Relaxed structures from a DFT study of these cases:
- tricarbonyl(cycloheptatriene)molybdenum adsorbed on a full inhibitor layer of butanal (bound by butanal → C4H7O* + ½ H2; 5.6 per nm²) on bare TiN(100)
- the reaction [C4H7O]* + Mo(cht)(CO)3 → [C4H7O]Mo(cht)(CO)2* + CO (Mo(cht)(CO)3 = tricarbonyl(cycloheptatriene)molybdenum) at a full inhibitor layer of butanal (bound by butanal → C4H7O* + ½ H2; 5.6 per nm²) on bare TiN(100)
- the reaction Mo(cht)(CO)3 → C10H7MoO3* + H* (by C-H scission, on the surface's metal atoms; Mo(cht)(CO)3 = tricarbonyl(cycloheptatriene)molybdenum) at a full inhibitor layer of butanal (bound by butanal → C4H7O* + ½ H2; 5.6 per nm²) on bare TiN(100)
- tricarbonyl(cycloheptatriene)molybdenum adsorbed on a full inhibitor layer of butanal (bound by butanal → C4H7O* + ½ H2; 5.6 per nm²), less one molecule per cell, on bare TiN(100)
- the reaction [C4H7O]* + Mo(cht)(CO)3 → [C4H7O]Mo(cht)(CO)2* + CO (Mo(cht)(CO)3 = tricarbonyl(cycloheptatriene)molybdenum) at a full inhibitor layer of butanal (bound by butanal → C4H7O* + ½ H2; 5.6 per nm²), less one molecule per cell, on bare TiN(100)

They can include metastable forms and reference structures, such as a clean host or a free molecule. Learned potentials proposed many of the starting structures, and made any amorphous part.

A slab (C50H78MoN80O13Ti80), relaxed in r2SCAN+rVV10 with the first 80 atoms held:
302
Lattice="13.3585 0 0 0 13.3585 0 0 0 30" pbc="T T F"
N 0 0 6
N 6.679 0 6
Ti 4.676 0.668 6
Ti 11.355 0.668 6
N 2.672 1.336 6
N 9.351 1.336 6
Ti 0.668 2.004 6
Ti 7.347 2.004 6
N 5.343 2.672 6
N 12.023 2.672 6
Ti 3.34 3.34 6
Ti 10.019 3.34 6
N 1.336 4.008 6
N 8.015 4.008 6
Ti 6.011 4.676 6
Ti 12.691 4.676 6
N 4.008 5.343 6
N 10.687 5.343 6
Ti 2.004 6.011 6
Ti 8.683 6.011 6
N 0 6.679 6
N 6.679 6.679 6
Ti 4.676 7.347 6
Ti 11.355 7.347 6
N 2.672 8.015 6
N 9.351 8.015 6
Ti 0.668 8.683 6
Ti 7.347 8.683 6
N 5.343 9.351 6
N 12.023 9.351 6
Ti 3.34 10.019 6
Ti 10.019 10.019 6
N 1.336 10.687 6
N 8.015 10.687 6
Ti 6.011 11.355 6
Ti 12.691 11.355 6
N 4.008 12.023 6
N 10.687 12.023 6
Ti 2.004 12.691 6
Ti 8.683 12.691 6
Ti 0 0 8.112
Ti 6.679 0 8.112
N 4.676 0.668 8.112
N 11.355 0.668 8.112
Ti 2.672 1.336 8.112
Ti 9.351 1.336 8.112
N 0.668 2.004 8.112
N 7.347 2.004 8.112
Ti 5.343 2.672 8.112
Ti 12.023 2.672 8.112
N 3.34 3.34 8.112
N 10.019 3.34 8.112
Ti 1.336 4.008 8.112
Ti 8.015 4.008 8.112
N 6.011 4.676 8.112
N 12.691 4.676 8.112
Ti 4.008 5.343 8.112
Ti 10.687 5.343 8.112
N 2.004 6.011 8.112
N 8.683 6.011 8.112
Ti 0 6.679 8.112
Ti 6.679 6.679 8.112
N 4.676 7.347 8.112
N 11.355 7.347 8.112
Ti 2.672 8.015 8.112
Ti 9.351 8.015 8.112
N 0.668 8.683 8.112
N 7.347 8.683 8.112
Ti 5.343 9.351 8.112
Ti 12.023 9.351 8.112
N 3.34 10.019 8.112
N 10.019 10.019 8.112
Ti 1.336 10.687 8.112
Ti 8.015 10.687 8.112
N 6.011 11.355 8.112
N 12.691 11.355 8.112
Ti 4.008 12.023 8.112
Ti 10.687 12.023 8.112
N 2.004 12.691 8.112
N 8.683 12.691 8.112
Ti 4.664 0.638 10.226
Ti 11.368 0.664 10.221
N 2.676 1.343 10.238
N 9.356 1.334 10.244
Ti 0.675 2.003 10.221
Ti 7.363 2.023 10.211
N 5.337 2.665 10.247
N 12.024 2.682 10.237
Ti 3.33 3.374 10.22
Ti 10.007 3.361 10.212
N 1.329 4.001 10.232
Ti 6.012 4.672 10.227
Ti 12.705 4.71 10.224
Ti 2 5.984 10.224
Ti 8.708 6.011 10.227
N 6.689 6.685 10.248
Ti 4.676 7.344 10.225
Ti 11.354 7.345 10.236
Ti 0.624 8.66 10.218
Ti 7.346 8.713 10.228
Ti 3.381 10.041 10.215
Ti 10.03 9.991 10.225
N 1.339 10.674 10.24
Ti 6.006 11.323 10.222
Ti 12.686 11.361 10.227
N 10.682 12.018 10.235
Ti 1.987 12.696 10.219
Ti 8.675 12.673 10.219
N 6.677 13.356 10.238
N 13.357 0.001 10.258
N 8.014 4.016 10.263
N 4.009 5.349 10.271
N 10.694 5.348 10.267
N 0.002 6.68 10.274
N 2.663 8.019 10.25
N 9.349 8.013 10.27
N 5.345 9.341 10.27
N 12.02 9.351 10.272
N 8.02 10.687 10.265
N 4.006 12.023 10.263
Ti 6.677 0.004 12.212
Ti 2.665 1.326 12.227
Ti 12.033 2.657 12.212
Ti 6.669 6.681 12.234
Ti 2.675 8.006 12.222
Ti 1.331 10.701 12.21
Ti 10.69 12.047 12.217
N 4.678 0.679 12.343
N 11.349 0.678 12.343
Ti 9.334 1.335 12.302
N 0.663 1.989 12.313
N 7.328 1.983 12.292
Ti 5.345 2.677 12.257
N 3.338 3.325 12.314
N 10.045 3.338 12.26
N 6.039 4.674 12.309
N 12.699 4.662 12.298
N 2.02 6.007 12.337
N 8.677 5.996 12.295
N 4.667 7.341 12.319
N 11.355 7.353 12.291
N 0.684 8.704 12.316
N 7.329 8.68 12.297
N 3.319 10.011 12.318
N 10.022 10.038 12.29
N 6.016 11.363 12.304
N 12.693 11.361 12.317
N 1.991 12.692 12.304
N 8.686 12.711 12.314
Ti 1.344 3.991 12.429
Ti 8.023 3.998 12.435
Ti 4.004 5.349 12.513
Ti 9.357 8.018 12.511
Ti 8.022 10.692 12.523
Ti 4.009 12.026 12.505
Ti 13.356 0.013 12.556
Ti 10.7 5.336 12.556
Ti 13.348 6.677 12.551
Ti 5.331 9.344 12.571
Ti 12.026 9.362 12.582
H 1.299 3.808 14.17
O 8.238 3.624 14.345
O 9.181 8.05 14.317
O 3.92 12.145 14.345
O 4.257 5.146 14.36
O 10.771 5.308 14.362
O 0.06 6.795 14.353
O 5.173 9.342 14.393
O 11.925 9.419 14.399
O 7.996 10.84 14.357
O 13.349 13.297 14.407
C 9.142 2.734 14.695
H 7.392 6.217 14.654
H 7.963 0.976 14.836
C 8.968 1.39 14.849
H 4.003 0.745 14.949
H 10.143 3.135 14.874
C 5.101 4.301 14.942
H 6.145 4.606 14.946
H 11.037 0.846 15.097
H 0.47 11.429 15.118
H 6.209 11.55 15.072
H 3.302 9.397 15.236
H 9.906 12.864 15.193
H 2.098 5.535 15.257
C 7.26 11.388 15.321
C 3.707 13.096 15.255
C 0.776 7.13 15.431
C 8.383 7.903 15.362
C 0.16 12.44 15.41
C 10.053 0.555 15.477
C 4.769 3.143 15.543
C 7.452 6.947 15.466
C 4.375 9.445 15.455
C 11.435 9.881 15.548
H 3.719 2.858 15.565
H 11.302 10.966 15.583
C 11.021 5.319 15.67
C 1.835 6.417 15.834
H 12.078 5.394 15.932
H 6.777 2.65 16.01
H 0.408 8.012 15.961
H 9.025 5.175 16.208
H 8.568 8.619 16.16
H 5.653 1.328 16.293
C 5.777 2.412 16.382
C 7.739 11.694 16.534
C 3.187 12.844 16.46
C 10.042 5.234 16.58
H 5.608 6.91 16.551
H 3.619 7.218 16.614
H 11.265 8.05 16.555
C 11.141 9.129 16.616
C 6.665 6.657 16.702
C 4.822 9.615 16.705
H 8.785 11.489 16.747
H 2.921 11.814 16.668
C 13.325 12.74 16.7
H 5.896 9.68 16.844
H 13.022 0.396 16.948
H 6.677 5.572 16.859
C 10.046 0.682 17.001
C 2.697 6.765 16.994
H 3.299 1.477 17.19
H 3.444 4.746 17.209
H 10.352 1.693 17.28
H 5.838 12.163 17.334
H 9.048 0.515 17.408
C 2.943 0.499 17.523
H 10.736 13.332 17.463
H 2.211 7.528 17.609
H 2.895 9.66 17.6
H 13.133 10.802 17.58
C 6.889 12.264 17.62
H 1.863 0.611 17.675
H 7.064 13.344 17.728
H 1.112 3.377 17.8
C 3.071 5.555 17.842
H 10.672 10.81 17.826
C 0.218 11.774 17.821
C 5.706 2.804 17.863
H 12.158 2.944 17.899
H 7.107 8.418 17.907
H 9.504 9.512 17.937
C 10.582 9.718 17.873
C 3.941 9.801 17.894
H 1.294 11.583 17.918
H 5.898 3.872 17.987
C 7.187 7.333 17.963
C 10.231 5.25 18.058
H 8.239 7.092 18.124
H 4.025 10.841 18.229
H 4.724 2.598 18.29
H 11.253 4.968 18.315
H 6.448 2.254 18.45
H 9.294 3.316 18.399
H 2.209 5.191 18.398
H 10.108 6.27 18.446
H 8.205 4.681 18.564
H 3.854 5.794 18.567
C 0.763 2.963 18.741
H 4.664 0.023 18.769
C 12.711 2.699 18.798
C 9.224 4.344 18.764
H 6.622 7.007 18.838
H 4.267 7.858 18.828
C 3.582 0.126 18.861
O 0.007 6.775 18.871
H 6.991 10.522 18.914
C 7.154 11.6 18.969
C 4.274 8.913 19.094
H 12.312 9.358 19.146
C 11.234 9.195 19.151
C 13.071 12.273 19.169
H 11.992 12.45 19.159
H 3.182 12.537 19.231
H 11.072 8.121 19.257
H 8.191 11.756 19.278
H 0.197 13.217 19.435
H 2.719 3.154 19.484
C 13.346 5.803 19.492
H 5.264 9.148 19.489
H 3.38 0.878 19.624
H 10.888 2.274 19.75
C 1.72 2.824 19.741
H 9.367 4.346 19.846
H 6.505 12.002 19.751
C 11.96 2.308 19.905
H 3.55 9.067 19.897
H 10.813 9.686 20.031
H 13.283 11.554 19.962
Mo 13.295 4.181 20.596
C 1.534 2.397 21.093
C 12.391 1.99 21.224
C 11.711 5.073 21.382
C 0.343 2.046 21.742
H 2.415 2.456 21.721
O 10.795 5.637 21.794
H 11.606 1.775 21.937
C 1.027 5.265 21.853
O 1.663 5.912 22.558
H 0.432 1.841 22.803

A slab (C50H78MoN80O13Ti80), relaxed in r2SCAN+rVV10 with the first 80 atoms held:
302
Lattice="13.3585 0 0 0 13.3585 0 0 0 30" pbc="T T F"
N 0 0 6
N 6.679 0 6
Ti 4.676 0.668 6
Ti 11.355 0.668 6
N 2.672 1.336 6
N 9.351 1.336 6
Ti 0.668 2.004 6
Ti 7.347 2.004 6
N 5.343 2.672 6
N 12.023 2.672 6
Ti 3.34 3.34 6
Ti 10.019 3.34 6
N 1.336 4.008 6
N 8.015 4.008 6
Ti 6.011 4.676 6
Ti 12.691 4.676 6
N 4.008 5.343 6
N 10.687 5.343 6
Ti 2.004 6.011 6
Ti 8.683 6.011 6
N 0 6.679 6
N 6.679 6.679 6
Ti 4.676 7.347 6
Ti 11.355 7.347 6
N 2.672 8.015 6
N 9.351 8.015 6
Ti 0.668 8.683 6
Ti 7.347 8.683 6
N 5.343 9.351 6
N 12.023 9.351 6
Ti 3.34 10.019 6
Ti 10.019 10.019 6
N 1.336 10.687 6
N 8.015 10.687 6
Ti 6.011 11.355 6
Ti 12.691 11.355 6
N 4.008 12.023 6
N 10.687 12.023 6
Ti 2.004 12.691 6
Ti 8.683 12.691 6
Ti 0 0 8.112
Ti 6.679 0 8.112
N 4.676 0.668 8.112
N 11.355 0.668 8.112
Ti 2.672 1.336 8.112
Ti 9.351 1.336 8.112
N 0.668 2.004 8.112
N 7.347 2.004 8.112
Ti 5.343 2.672 8.112
Ti 12.023 2.672 8.112
N 3.34 3.34 8.112
N 10.019 3.34 8.112
Ti 1.336 4.008 8.112
Ti 8.015 4.008 8.112
N 6.011 4.676 8.112
N 12.691 4.676 8.112
Ti 4.008 5.343 8.112
Ti 10.687 5.343 8.112
N 2.004 6.011 8.112
N 8.683 6.011 8.112
Ti 0 6.679 8.112
Ti 6.679 6.679 8.112
N 4.676 7.347 8.112
N 11.355 7.347 8.112
Ti 2.672 8.015 8.112
Ti 9.351 8.015 8.112
N 0.668 8.683 8.112
N 7.347 8.683 8.112
Ti 5.343 9.351 8.112
Ti 12.023 9.351 8.112
N 3.34 10.019 8.112
N 10.019 10.019 8.112
Ti 1.336 10.687 8.112
Ti 8.015 10.687 8.112
N 6.011 11.355 8.112
N 12.691 11.355 8.112
Ti 4.008 12.023 8.112
Ti 10.687 12.023 8.112
N 2.004 12.691 8.112
N 8.683 12.691 8.112
Ti 4.66 0.635 10.226
Ti 11.368 0.661 10.218
N 2.676 1.344 10.238
N 9.355 1.332 10.239
Ti 0.675 2.001 10.219
Ti 7.362 2.025 10.206
N 5.335 2.665 10.243
N 12.023 2.681 10.236
Ti 3.328 3.377 10.217
Ti 10.004 3.36 10.21
N 1.328 4.002 10.231
Ti 6.014 4.672 10.223
Ti 12.705 4.713 10.227
Ti 1.999 5.987 10.223
Ti 8.71 6.006 10.224
Ti 4.675 7.341 10.219
Ti 11.359 7.349 10.241
N 2.665 8.022 10.248
Ti 0.625 8.661 10.219
Ti 7.354 8.716 10.23
Ti 3.38 10.049 10.214
Ti 10.03 9.993 10.232
N 1.338 10.676 10.242
Ti 6.005 11.328 10.222
Ti 12.686 11.364 10.226
N 10.682 12.016 10.236
Ti 1.987 12.698 10.22
Ti 8.675 12.667 10.219
N 6.676 13.357 10.234
N 13.357 0.001 10.257
N 8.014 4.014 10.265
N 4.009 5.349 10.267
N 10.696 5.348 10.266
N 0.003 6.682 10.279
N 6.691 6.685 10.25
N 9.352 8.011 10.274
N 5.346 9.343 10.267
N 12.02 9.353 10.275
N 8.02 10.687 10.271
N 4.006 12.025 10.268
Ti 6.673 0.007 12.205
Ti 2.665 1.33 12.228
Ti 12.03 2.649 12.208
Ti 5.346 2.684 12.245
Ti 6.676 6.665 12.234
Ti 2.678 8.02 12.22
Ti 1.333 10.705 12.214
Ti 10.689 12.048 12.221
N 4.678 0.683 12.342
N 11.344 0.678 12.336
Ti 9.331 1.335 12.288
N 0.661 1.99 12.306
N 7.324 1.985 12.279
N 3.341 3.326 12.315
N 10.042 3.33 12.257
N 6.037 4.672 12.308
N 12.697 4.658 12.305
N 2.027 6.009 12.329
N 8.674 5.983 12.297
N 4.67 7.338 12.298
N 11.361 7.356 12.306
N 0.685 8.706 12.321
N 7.337 8.683 12.297
N 3.32 10.026 12.31
N 10.021 10.036 12.32
N 6.009 11.365 12.314
N 12.697 11.37 12.312
N 1.99 12.696 12.305
N 8.681 12.706 12.313
Ti 1.343 3.989 12.424
Ti 8.026 3.993 12.462
Ti 10.697 5.329 12.534
Ti 3.999 5.354 12.511
Ti 9.368 8.016 12.502
Ti 5.349 9.338 12.518
Ti 3.999 12.029 12.539
Ti 13.352 0.01 12.576
Ti 0.012 6.683 12.574
Ti 12.032 9.369 12.583
Ti 8.012 10.709 12.55
H 1.314 3.788 14.158
O 8.255 3.572 14.35
O 9.14 7.89 14.311
O 5.129 9.202 14.344
O 4.241 5.205 14.36
O 10.786 5.22 14.357
O 0.113 6.698 14.365
O 11.977 9.463 14.409
O 7.909 10.831 14.391
O 3.886 12.221 14.376
O 13.309 13.329 14.403
C 9.104 2.623 14.695
H 7.81 0.953 14.768
C 8.844 1.29 14.818
H 10.121 2.961 14.908
H 6.165 4.78 14.93
H 3.622 7.899 14.899
H 9.78 12.728 14.871
H 4.272 0.774 15.007
C 5.134 4.426 14.97
C 8.096 7.797 15.134
C 4.081 8.876 15.113
H 6.201 11.719 15.12
H 10.866 0.712 15.227
H 12.444 4.327 15.167
H 7.514 8.71 15.232
C 3.787 13.194 15.287
C 9.852 0.336 15.391
C 11.493 4.814 15.408
H 10.204 9.798 15.377
C 7.106 11.176 15.405
H 13.259 11.56 15.44
H 2.096 5.382 15.477
C 11.266 9.605 15.53
C 13.291 12.647 15.547
C 4.848 3.292 15.632
C 0.467 6.691 15.647
H 3.805 2.982 15.677
H 8.322 5.787 15.722
C 7.75 6.705 15.832
H 6.874 2.829 16.035
C 1.496 5.995 16.144
C 3.636 9.672 16.091
H 13.176 7.294 16.28
H 4.189 10.59 16.253
H 5.777 1.507 16.395
C 5.895 2.595 16.453
C 3.167 13.054 16.467
H 1.663 10.192 16.641
C 11.11 4.993 16.679
H 6.12 7.724 16.736
H 1.982 8.474 16.668
C 7.34 10.824 16.675
H 2.686 12.106 16.682
H 13.325 0.963 16.786
H 5.957 5.98 16.757
H 12.861 9.308 16.846
C 11.795 9.505 16.756
C 13.307 13.233 16.751
C 9.615 0.088 16.878
H 10.175 5.513 16.874
C 6.679 6.792 16.871
C 2.419 9.442 16.917
H 8.238 10.249 16.883
H 8.572 13.183 17.054
H 3.545 1.667 17.182
H 10.234 12.62 17.232
H 3.858 5.254 17.423
H 3.756 7.005 17.352
C 3.117 0.732 17.54
H 9.851 0.982 17.459
H 12.802 4.002 17.484
H 5.601 11.742 17.481
C 1.837 6.014 17.596
H 2.072 0.954 17.787
C 11.935 4.568 17.846
C 3.34 6.122 17.84
H 9.954 9.796 17.774
C 6.413 11.087 17.812
C 5.885 3.013 17.928
H 13.117 11.439 17.871
H 6.095 4.081 18.023
C 10.995 9.563 18.014
C 0.04 12.481 18.039
H 1.467 5.093 18.07
H 1.304 6.827 18.099
H 5.934 10.139 18.099
H 10.656 7.432 18.197
C 7.257 6.742 18.289
H 4.918 2.819 18.395
H 10.812 2.8 18.434
H 12.339 5.456 18.352
H 7.847 5.834 18.442
C 2.674 9.558 18.42
H 1.087 12.454 18.374
H 6.644 2.464 18.491
H 7.915 7.596 18.467
H 4.913 0.191 18.638
H 11.35 10.376 18.661
H 3.099 10.534 18.666
C 3.84 0.281 18.811
C 11.065 8.249 18.795
H 3.38 8.798 18.761
C 11.144 3.747 18.865
H 3.569 6.184 18.908
H 7.459 12.684 18.868
H 6.461 6.758 19.039
H 12.099 7.998 19.044
H 1.748 9.44 18.989
H 11.497 13.027 18.955
H 2.894 3.954 19.131
C 7.092 11.672 19.051
H 3.475 12.664 19.142
H 10.257 4.294 19.192
C 12.565 13.092 19.163
H 12.811 0.792 19.281
H 0.72 3.079 19.442
H 7.948 11.061 19.351
H 3.687 0.987 19.629
H 10.503 8.31 19.73
H 11.741 3.531 19.756
H 6.398 11.713 19.892
C 2.73 3.448 20.073
H 12.761 12.593 20.114
C 1.409 2.905 20.26
H 4.666 4.03 20.639
O 0.612 6.841 20.6
C 3.786 3.494 20.976
C 1.075 5.91 21.105
H 13.192 2.027 21.339
C 0.884 2.287 21.39
Mo 1.851 4.387 22.063
C 3.844 2.983 22.311
C 1.523 2.011 22.636
H 4.747 3.217 22.861
C 2.828 2.346 23.039
C 2.899 5.806 22.969
H 0.882 1.599 23.406
C 0.392 4.763 23.358
O 3.502 6.658 23.453
H 3.068 2.121 24.072
O 12.887 5.01 24.076

A slab (C50H78MoN80O13Ti80, net moment 0.9 μB), relaxed in r2SCAN+rVV10 with the first 80 atoms held:
302
Lattice="13.3585 0 0 0 13.3585 0 0 0 30" pbc="T T F"
N 0 0 6
N 6.679 0 6
Ti 4.676 0.668 6
Ti 11.355 0.668 6
N 2.672 1.336 6
N 9.351 1.336 6
Ti 0.668 2.004 6
Ti 7.347 2.004 6
N 5.343 2.672 6
N 12.023 2.672 6
Ti 3.34 3.34 6
Ti 10.019 3.34 6
N 1.336 4.008 6
N 8.015 4.008 6
Ti 6.011 4.676 6
Ti 12.691 4.676 6
N 4.008 5.343 6
N 10.687 5.343 6
Ti 2.004 6.011 6
Ti 8.683 6.011 6
N 0 6.679 6
N 6.679 6.679 6
Ti 4.676 7.347 6
Ti 11.355 7.347 6
N 2.672 8.015 6
N 9.351 8.015 6
Ti 0.668 8.683 6
Ti 7.347 8.683 6
N 5.343 9.351 6
N 12.023 9.351 6
Ti 3.34 10.019 6
Ti 10.019 10.019 6
N 1.336 10.687 6
N 8.015 10.687 6
Ti 6.011 11.355 6
Ti 12.691 11.355 6
N 4.008 12.023 6
N 10.687 12.023 6
Ti 2.004 12.691 6
Ti 8.683 12.691 6
Ti 0 0 8.112
Ti 6.679 0 8.112
N 4.676 0.668 8.112
N 11.355 0.668 8.112
Ti 2.672 1.336 8.112
Ti 9.351 1.336 8.112
N 0.668 2.004 8.112
N 7.347 2.004 8.112
Ti 5.343 2.672 8.112
Ti 12.023 2.672 8.112
N 3.34 3.34 8.112
N 10.019 3.34 8.112
Ti 1.336 4.008 8.112
Ti 8.015 4.008 8.112
N 6.011 4.676 8.112
N 12.691 4.676 8.112
Ti 4.008 5.343 8.112
Ti 10.687 5.343 8.112
N 2.004 6.011 8.112
N 8.683 6.011 8.112
Ti 0 6.679 8.112
Ti 6.679 6.679 8.112
N 4.676 7.347 8.112
N 11.355 7.347 8.112
Ti 2.672 8.015 8.112
Ti 9.351 8.015 8.112
N 0.668 8.683 8.112
N 7.347 8.683 8.112
Ti 5.343 9.351 8.112
Ti 12.023 9.351 8.112
N 3.34 10.019 8.112
N 10.019 10.019 8.112
Ti 1.336 10.687 8.112
Ti 8.015 10.687 8.112
N 6.011 11.355 8.112
N 12.691 11.355 8.112
Ti 4.008 12.023 8.112
Ti 10.687 12.023 8.112
N 2.004 12.691 8.112
N 8.683 12.691 8.112
Ti 4.663 0.638 10.226
Ti 11.368 0.664 10.221
N 2.676 1.343 10.238
N 9.356 1.334 10.244
Ti 0.675 2.003 10.221
Ti 7.363 2.023 10.211
N 5.336 2.665 10.247
N 12.024 2.682 10.238
Ti 3.329 3.375 10.22
Ti 10.007 3.362 10.213
N 1.328 4.002 10.232
Ti 6.012 4.672 10.226
Ti 12.704 4.71 10.223
Ti 2 5.984 10.224
Ti 8.709 6.011 10.227
N 6.689 6.686 10.248
Ti 4.676 7.344 10.224
Ti 11.354 7.345 10.237
Ti 0.623 8.659 10.219
Ti 7.346 8.714 10.228
Ti 3.381 10.041 10.215
Ti 10.03 9.991 10.225
N 1.339 10.674 10.24
Ti 6.006 11.323 10.222
Ti 12.686 11.361 10.227
N 10.682 12.018 10.235
Ti 1.987 12.696 10.22
Ti 8.675 12.673 10.219
N 6.677 13.356 10.238
N 13.357 0.001 10.258
N 8.014 4.016 10.263
N 4.009 5.349 10.271
N 10.694 5.349 10.267
N 0.002 6.68 10.274
N 2.663 8.019 10.251
N 9.349 8.013 10.27
N 5.345 9.342 10.269
N 12.02 9.351 10.271
N 8.02 10.687 10.265
N 4.006 12.023 10.263
Ti 6.677 0.004 12.212
Ti 2.665 1.326 12.227
Ti 12.033 2.657 12.213
Ti 6.669 6.681 12.234
Ti 2.675 8.006 12.223
Ti 1.331 10.701 12.21
Ti 10.69 12.047 12.217
N 4.678 0.679 12.342
N 11.349 0.678 12.343
Ti 9.334 1.335 12.303
N 0.664 1.989 12.314
N 7.327 1.983 12.291
Ti 5.345 2.677 12.257
N 3.337 3.325 12.315
N 10.045 3.339 12.26
N 6.039 4.674 12.308
N 12.698 4.663 12.298
N 2.02 6.007 12.336
N 8.676 5.996 12.295
N 4.667 7.341 12.319
N 11.355 7.353 12.291
N 0.684 8.704 12.316
N 7.329 8.68 12.296
N 3.319 10.011 12.318
N 10.022 10.039 12.29
N 6.016 11.363 12.304
N 12.693 11.361 12.317
N 1.991 12.691 12.304
N 8.686 12.712 12.314
Ti 1.344 3.992 12.43
Ti 8.023 3.999 12.436
Ti 4.004 5.349 12.515
Ti 9.357 8.019 12.512
Ti 8.023 10.693 12.524
Ti 4.009 12.025 12.507
Ti 13.356 0.013 12.56
Ti 10.7 5.338 12.562
Ti 13.349 6.677 12.554
Ti 5.332 9.344 12.573
Ti 12.025 9.361 12.585
H 1.285 3.82 14.17
O 8.234 3.623 14.342
O 9.178 8.05 14.316
O 3.922 12.147 14.345
O 4.259 5.146 14.359
O 10.77 5.311 14.365
O 0.065 6.796 14.353
O 5.174 9.345 14.393
O 11.921 9.419 14.399
O 7.995 10.843 14.357
O 13.349 13.291 14.408
C 9.14 2.734 14.692
H 7.373 6.23 14.652
H 7.962 0.976 14.841
C 8.968 1.391 14.849
H 10.141 3.135 14.867
C 5.101 4.301 14.946
H 6.146 4.604 14.948
H 4.013 0.743 14.957
H 11.038 0.849 15.087
H 0.457 11.419 15.119
H 6.21 11.557 15.072
H 3.306 9.403 15.243
H 9.908 12.867 15.201
H 2.117 5.558 15.258
C 7.262 11.397 15.321
C 3.71 13.095 15.258
C 0.774 7.135 15.436
C 8.383 7.903 15.364
C 0.154 12.433 15.412
C 10.057 0.56 15.476
C 7.444 6.955 15.467
C 4.38 9.452 15.458
C 11.429 9.882 15.549
H 3.713 2.869 15.58
C 4.765 3.149 15.555
H 11.295 10.967 15.581
C 11.008 5.305 15.678
C 1.841 6.434 15.837
H 12.063 5.372 15.949
H 6.77 2.66 16.038
H 0.39 8.006 15.971
H 9.007 5.161 16.192
H 8.578 8.612 16.165
H 5.646 1.336 16.31
C 5.768 2.42 16.401
C 7.744 11.71 16.53
C 3.181 12.841 16.459
C 10.02 5.21 16.577
H 5.605 6.926 16.559
H 3.612 7.25 16.633
H 11.262 8.052 16.561
C 11.134 9.132 16.617
C 6.661 6.667 16.706
C 4.832 9.625 16.706
H 8.79 11.506 16.741
H 2.911 11.811 16.662
C 13.323 12.735 16.702
H 5.906 9.688 16.841
H 13.028 0.394 16.948
H 6.666 5.581 16.861
C 10.061 0.701 16.999
C 2.691 6.787 17.005
H 3.295 1.471 17.195
H 3.453 4.773 17.221
H 10.376 1.713 17.266
H 5.845 12.185 17.334
H 9.066 0.544 17.415
C 2.935 0.493 17.523
H 10.751 13.352 17.462
H 2.193 7.542 17.619
H 2.909 9.674 17.607
H 13.13 10.798 17.582
C 6.898 12.284 17.616
H 7.076 0.005 17.722
H 1.855 0.607 17.669
H 12.301 2.932 17.846
H 10.671 10.815 17.826
C 0.212 11.77 17.825
C 5.68 2.811 17.882
H 1.266 3.321 17.863
C 3.073 5.578 17.853
H 7.118 8.423 17.913
H 9.492 9.526 17.927
C 10.572 9.724 17.871
C 3.956 9.814 17.898
H 1.288 11.583 17.927
H 5.873 3.878 18.009
C 7.194 7.337 17.965
C 10.194 5.189 18.057
H 8.246 7.091 18.119
H 4.042 10.855 18.229
H 4.692 2.606 18.296
H 11.2 4.859 18.317
H 9.174 3.29 18.353
H 2.213 5.208 18.41
H 6.413 2.259 18.476
H 10.112 6.206 18.465
H 8.144 4.697 18.554
H 3.853 5.824 18.579
C 9.148 4.312 18.741
O 13.254 6.744 18.693
H 4.646 0.013 18.783
C 12.798 2.701 18.782
C 0.861 2.938 18.792
H 6.633 7.011 18.843
H 4.281 7.873 18.834
C 3.563 0.117 18.866
H 6.999 10.544 18.913
C 7.165 11.622 18.966
C 4.291 8.929 19.098
C 11.21 9.194 19.153
H 12.29 9.342 19.155
C 13.056 12.269 19.17
H 11.977 12.441 19.156
H 3.159 12.528 19.231
H 11.033 8.122 19.26
H 8.203 11.777 19.273
C 13.275 5.8 19.362
H 0.176 13.214 19.439
H 5.282 9.163 19.49
H 3.353 0.868 19.627
H 10.918 2.332 19.639
H 2.764 3.151 19.649
H 6.518 12.026 19.748
C 11.981 2.351 19.85
H 9.294 4.282 19.822
C 1.749 2.83 19.855
H 3.57 9.085 19.902
H 10.79 9.692 20.029
H 13.268 11.551 19.964
Mo 13.293 4.242 20.528
C 12.342 2.035 21.198
C 1.498 2.391 21.196
C 11.72 5.139 21.327
C 1.089 5.379 21.677
O 10.796 5.706 21.719
C 0.259 2.094 21.785
H 11.516 1.849 21.871
H 2.343 2.446 21.87
O 1.77 6.055 22.309
H 0.287 1.904 22.852
